Relaxed structures: bilayer MgCl2 (group 164)

The layers stand free in vacuum.

One layer alone (2 Cl and 1 Mg atoms), relaxed in r2SCAN+rVV10:
3
Lattice="3.6211 0 0 -1.8105 3.136 0 0 0 22.68" pbc="T T F"
Cl 1.811 1.045 12.901
Mg 0 0 14.271
Cl 0 2.091 15.642
